Relaxed structures from a DFT study of a vacancy of O next to interstitial H in HfSiO4 (I41/amd)

They can include metastable forms, forms that only their symmetry keeps from distorting, and reference structures, such as a clean host or a free molecule. Many lattices were held, and may come from another functional. Learned potentials proposed many of the starting structures, and made any amorphous part.

A supercell with the defect (1 H, 16 Hf, 63 O and 16 Si atoms, charge -1), relaxed in r2SCAN:
96
Lattice="-6.5812 -6.5812 -5.9708 -6.5812 6.5812 5.9708 -6.5812 6.5812 -5.9708" pbc="T T T"
O -13.148 0.42 -10.768
Si -13.163 1.644 -9.696
O -14.383 1.628 -8.627
O -11.946 1.655 -8.626
Hf -9.873 1.653 -8.215
O -9.855 -2.857 -7.799
O -9.895 -0.431 -7.8
O -16.449 3.708 -7.791
O -9.852 3.731 -7.79
O -13.177 3.729 -7.169
Si -9.876 -1.644 -6.719
Hf -13.167 1.665 -6.691
Si -16.453 4.938 -6.725
Si -9.871 4.945 -6.715
O -8.658 1.597 -6.307
O -11.077 1.693 -6.327
O -17.682 4.941 -5.659
O -11.097 4.947 -5.657
O -11.084 -1.657 -5.632
O -8.66 -1.628 -5.645
O -15.255 4.947 -5.63
O -8.677 4.926 -5.616
Hf -6.577 -1.662 -5.234
Si -9.878 1.657 -5.237
Hf -13.173 4.945 -5.246
Hf -6.603 4.905 -5.209
O -13.246 2.899 -4.887
O -6.603 -3.72 -4.792
O -6.585 0.419 -4.808
O -13.061 0.482 -4.787
O -6.597 2.84 -4.806
O -13.158 7.026 -4.817
O -9.965 0.435 -4.161
O -9.799 2.886 -4.193
O -16.485 7.03 -4.16
O -9.874 7.014 -4.158
Hf -9.871 -1.65 -3.724
Si -6.61 1.63 -3.71
Si -12.858 1.777 -3.698
Hf -9.88 4.928 -3.735
Hf -16.454 4.952 -3.739
Si -13.157 8.238 -3.739
O -7.794 -1.64 -3.338
O -5.359 -1.633 -3.32
O -14.388 4.946 -3.308
O -11.961 4.934 -3.34
O -7.796 4.95 -3.303
O -5.366 4.929 -3.313
O -5.355 1.647 -2.667
O -14.375 8.211 -2.66
O -11.944 8.212 -2.652
O -14.18 1.646 -2.638
O -7.826 1.625 -2.643
Si -6.585 -1.631 -2.255
Hf -10.155 1.628 -2.319
Hf -3.23 1.651 -2.253
Si -13.162 4.91 -2.244
Si -6.579 4.947 -2.229
Hf -9.87 8.215 -2.244
H -11.835 0.741 -2.046
O -9.806 -0.449 -1.838
O -3.27 -0.424 -1.827
O -9.928 3.717 -1.849
O -9.881 6.142 -1.83
O -6.582 -0.428 -1.169
O -13.137 3.706 -1.154
O -6.575 3.739 -1.152
O -13.15 6.129 -1.166
O -6.573 6.165 -1.153
O -13.171 10.25 -1.17
Hf -6.618 1.66 -0.769
Si -9.878 4.919 -0.759
Hf -13.139 1.572 -0.742
Hf -13.16 8.197 -0.738
O -4.501 1.653 -0.355
O -8.665 8.203 -0.35
O -2.075 1.638 -0.347
O -8.638 1.67 -0.293
O -11.096 1.79 -0.29
O -11.083 8.219 -0.314
O -11.076 4.943 0.34
O -8.655 4.935 0.314
Si -3.298 1.646 0.729
Si -9.853 1.686 0.747
Si -9.854 8.229 0.748
Hf -6.574 4.989 0.763
O -6.558 2.889 1.178
O -3.287 2.859 1.816
O -9.829 7.023 1.835
O -9.837 9.445 1.825
O -9.848 2.876 1.855
Hf -9.867 4.943 2.238
O -7.794 4.932 2.64
O -5.367 4.948 2.699
Si -6.608 4.905 3.748
O -6.736 6.054 4.886

A supercell with the defect (1 H, 16 Hf, 63 O and 16 Si atoms, charge -1), relaxed in HSE06:
96
Lattice="-6.5812 -6.5812 -5.9708 -6.5812 6.5812 5.9708 -6.5812 6.5812 -5.9708" pbc="T T T"
O -13.154 0.423 -10.767
Si -13.165 1.645 -9.694
O -14.383 1.631 -8.625
O -11.95 1.653 -8.623
Hf -9.874 1.652 -8.215
O -9.855 -2.856 -7.802
O -9.892 -0.434 -7.802
O -16.45 3.713 -7.794
O -9.854 3.735 -7.793
O -13.177 3.732 -7.168
Si -9.875 -1.645 -6.719
Hf -13.168 1.665 -6.69
Si -16.456 4.94 -6.726
Si -9.871 4.945 -6.715
O -8.661 1.602 -6.311
O -11.075 1.691 -6.331
O -17.678 4.937 -5.653
O -11.093 4.947 -5.655
O -11.081 -1.656 -5.632
O -8.661 -1.633 -5.645
O -15.257 4.95 -5.633
O -8.677 4.927 -5.617
Hf -6.577 -1.661 -5.234
Si -9.879 1.658 -5.239
Hf -13.172 4.944 -5.248
Hf -6.602 4.904 -5.209
O -13.238 2.898 -4.893
O -6.604 -3.722 -4.792
O -6.585 0.422 -4.812
O -13.065 0.484 -4.798
O -6.595 2.838 -4.81
O -13.154 7.027 -4.817
O -9.957 0.436 -4.163
O -9.802 2.885 -4.194
O -16.483 7.032 -4.155
O -9.874 7.017 -4.156
Hf -9.872 -1.65 -3.724
Si -6.605 1.63 -3.712
Si -12.848 1.773 -3.708
Hf -9.88 4.928 -3.736
Hf -16.453 4.951 -3.74
Si -13.157 8.238 -3.74
O -7.794 -1.636 -3.339
O -5.364 -1.631 -3.324
O -14.384 4.943 -3.311
O -11.963 4.931 -3.342
O -7.795 4.947 -3.307
O -5.369 4.929 -3.315
O -5.351 1.646 -2.669
O -14.372 8.212 -2.659
O -7.815 1.627 -2.64
O -14.158 1.651 -2.633
O -11.948 8.212 -2.649
Si -6.586 -1.629 -2.256
Hf -10.18 1.63 -2.33
Hf -3.235 1.651 -2.253
Si -13.161 4.909 -2.245
Si -6.58 4.945 -2.23
Hf -9.871 8.215 -2.243
H -11.847 0.752 -2.038
O -9.933 3.717 -1.852
O -9.827 -0.448 -1.841
O -3.271 -0.427 -1.829
O -9.88 6.138 -1.833
O -6.581 -0.43 -1.167
O -13.13 3.707 -1.153
O -6.574 3.741 -1.151
O -13.151 6.126 -1.165
O -6.576 6.162 -1.154
O -13.17 10.254 -1.17
Hf -6.624 1.66 -0.77
Si -9.88 4.917 -0.759
Hf -13.145 1.573 -0.73
Hf -13.161 8.198 -0.74
O -4.499 1.654 -0.359
O -8.669 8.205 -0.352
O -2.08 1.639 -0.349
O -8.632 1.669 -0.283
O -11.093 1.782 -0.289
O -11.081 8.219 -0.316
O -11.074 4.944 0.343
O -8.659 4.932 0.315
Si -3.301 1.646 0.729
Si -9.851 1.684 0.748
Si -9.855 8.229 0.748
Hf -6.575 4.988 0.76
O -6.557 2.888 1.178
O -3.29 2.857 1.818
O -9.828 7.026 1.838
O -9.837 9.442 1.828
O -9.853 2.874 1.858
Hf -9.867 4.942 2.238
O -7.793 4.937 2.64
O -5.371 4.951 2.693
Si -6.607 4.907 3.748
O -6.722 6.053 4.89

A supercell with the defect (1 H, 16 Hf, 63 O and 16 Si atoms, charge -1), relaxed in PBEsol:
96
Lattice="-6.5812 -6.5812 -5.9708 -6.5812 6.5812 5.9708 -6.5812 6.5812 -5.9708" pbc="T T T"
O -13.147 0.417 -10.777
Si -13.163 1.643 -9.696
O -14.385 1.629 -8.617
O -11.944 1.656 -8.615
Hf -9.875 1.653 -8.214
O -9.851 -2.859 -7.809
O -9.897 -0.428 -7.809
O -16.449 3.705 -7.8
O -9.85 3.73 -7.802
O -13.178 3.728 -7.158
Si -9.875 -1.644 -6.719
Hf -13.168 1.667 -6.685
Si -16.453 4.935 -6.723
Si -9.869 4.945 -6.715
O -8.659 1.594 -6.313
O -11.081 1.7 -6.334
O -11.086 -1.661 -5.623
O -8.658 -1.625 -5.634
O -17.684 4.937 -5.647
O -15.253 4.946 -5.62
O -11.098 4.944 -5.647
O -8.673 4.925 -5.607
Hf -6.576 -1.662 -5.233
Si -9.883 1.658 -5.232
Hf -13.173 4.942 -5.245
Hf -6.602 4.905 -5.206
O -13.251 2.9 -4.892
O -6.599 -3.719 -4.803
O -6.584 0.416 -4.816
O -13.049 0.484 -4.786
O -6.599 2.841 -4.813
O -13.163 7.027 -4.828
O -9.788 2.888 -4.177
O -16.486 7.027 -4.154
O -9.97 0.433 -4.148
O -9.873 7.012 -4.149
Hf -9.871 -1.651 -3.723
Si -6.61 1.628 -3.709
Si -12.834 1.786 -3.685
Hf -9.88 4.929 -3.734
Hf -16.454 4.951 -3.739
Si -13.159 8.241 -3.739
O -11.958 4.929 -3.35
O -7.796 -1.638 -3.346
O -5.357 -1.633 -3.328
O -5.364 4.929 -3.32
O -14.39 4.95 -3.317
O -7.799 4.955 -3.31
O -5.355 1.648 -2.653
O -14.184 1.645 -2.633
O -7.833 1.622 -2.634
O -14.379 8.213 -2.649
O -11.944 8.213 -2.644
Si -6.585 -1.628 -2.254
Hf -10.123 1.627 -2.309
Hf -3.223 1.652 -2.256
Si -13.161 4.907 -2.244
Si -6.579 4.95 -2.226
Hf -9.871 8.215 -2.244
H -11.841 0.722 -2.078
O -9.923 3.715 -1.856
O -9.805 -0.448 -1.844
O -3.27 -0.421 -1.836
O -9.883 6.145 -1.839
O -6.581 -0.423 -1.158
O -13.147 6.131 -1.158
O -13.169 10.249 -1.158
O -13.141 3.704 -1.141
O -6.577 3.739 -1.142
O -6.573 6.17 -1.139
Hf -6.612 1.662 -0.765
Si -9.877 4.92 -0.757
Hf -13.139 1.573 -0.749
Hf -13.163 8.197 -0.738
O -2.069 1.639 -0.355
O -4.501 1.655 -0.365
O -8.665 8.201 -0.358
O -8.648 1.669 -0.321
O -11.101 1.779 -0.311
O -11.088 8.221 -0.324
O -8.652 4.939 0.325
O -11.077 4.944 0.351
Si -3.296 1.646 0.729
Si -9.857 1.683 0.742
Si -9.858 8.229 0.747
Hf -6.573 4.997 0.766
O -6.563 2.893 1.165
O -3.287 2.861 1.826
O -9.832 7.021 1.845
O -9.84 9.447 1.835
O -9.851 2.877 1.857
Hf -9.866 4.943 2.238
O -7.795 4.935 2.634
O -5.363 4.941 2.689
Si -6.606 4.905 3.75
O -6.733 6.058 4.896

A supercell with the defect (1 H, 16 Hf, 63 O and 16 Si atoms, charge -1), relaxed in RPBE:
96
Lattice="-6.5812 -6.5812 -5.9708 -6.5812 6.5812 5.9708 -6.5812 6.5812 -5.9708" pbc="T T T"
O -13.144 0.413 -10.765
Si -13.164 1.643 -9.695
O -14.389 1.624 -8.626
O -11.942 1.66 -8.624
Hf -9.874 1.653 -8.217
O -9.849 -2.863 -7.8
O -9.903 -0.424 -7.799
O -16.444 3.705 -7.789
O -9.843 3.726 -7.792
O -13.184 3.723 -7.165
Si -9.875 -1.645 -6.719
Hf -13.165 1.666 -6.681
Si -16.454 4.942 -6.726
Si -9.869 4.945 -6.715
O -8.653 1.589 -6.305
O -11.081 1.707 -6.329
O -17.69 4.941 -5.661
O -11.103 4.943 -5.659
O -11.088 -1.668 -5.632
O -8.652 -1.624 -5.647
O -8.672 4.924 -5.614
O -15.25 4.952 -5.63
Hf -6.575 -1.663 -5.233
Si -9.88 1.658 -5.237
Hf -13.173 4.944 -5.244
Hf -6.603 4.903 -5.205
O -13.245 2.902 -4.873
O -6.606 -3.716 -4.793
O -6.582 0.411 -4.805
O -13.036 0.48 -4.77
O -6.601 2.843 -4.804
O -13.156 7.022 -4.817
O -9.976 0.427 -4.166
O -9.791 2.89 -4.19
O -16.494 7.024 -4.165
O -9.875 7.008 -4.16
Hf -9.87 -1.651 -3.724
Si -6.614 1.628 -3.706
Si -12.819 1.783 -3.678
Hf -9.881 4.93 -3.734
Hf -16.455 4.953 -3.74
Si -13.157 8.24 -3.74
O -7.799 -1.637 -3.337
O -5.352 -1.638 -3.316
O -11.955 4.929 -3.341
O -5.361 4.925 -3.311
O -14.394 4.954 -3.305
O -7.803 4.957 -3.298
O -5.349 1.649 -2.666
O -14.382 8.208 -2.662
O -11.94 8.213 -2.652
O -14.177 1.647 -2.642
O -7.843 1.623 -2.645
Si -6.585 -1.631 -2.253
Hf -10.166 1.63 -2.326
Hf -3.22 1.653 -2.257
Si -13.161 4.907 -2.244
Si -6.579 4.949 -2.225
Hf -9.87 8.215 -2.243
H -11.856 0.724 -2.073
O -9.806 -0.435 -1.837
O -3.27 -0.417 -1.825
O -9.926 3.708 -1.848
O -9.886 6.147 -1.829
O -6.579 -0.421 -1.169
O -13.134 3.696 -1.155
O -6.577 3.735 -1.152
O -13.144 6.132 -1.166
O -13.172 10.244 -1.168
O -6.567 6.174 -1.148
Hf -6.618 1.662 -0.769
Si -9.877 4.918 -0.758
Hf -13.142 1.57 -0.746
Hf -13.161 8.195 -0.737
O -4.506 1.656 -0.358
O -2.068 1.642 -0.345
O -8.639 1.668 -0.302
O -11.106 1.785 -0.302
O -11.09 8.223 -0.313
O -8.658 8.196 -0.346
O -11.079 4.945 0.342
O -8.646 4.938 0.312
Si -3.3 1.647 0.728
Si -9.857 1.683 0.74
Si -9.855 8.229 0.748
Hf -6.572 4.996 0.767
O -6.559 2.898 1.178
O -9.852 2.881 1.847
O -3.286 2.864 1.817
O -9.826 7.018 1.836
O -9.835 9.452 1.824
Hf -9.866 4.943 2.238
O -7.797 4.937 2.64
O -5.358 4.942 2.704
Si -6.607 4.904 3.75
O -6.744 6.059 4.887
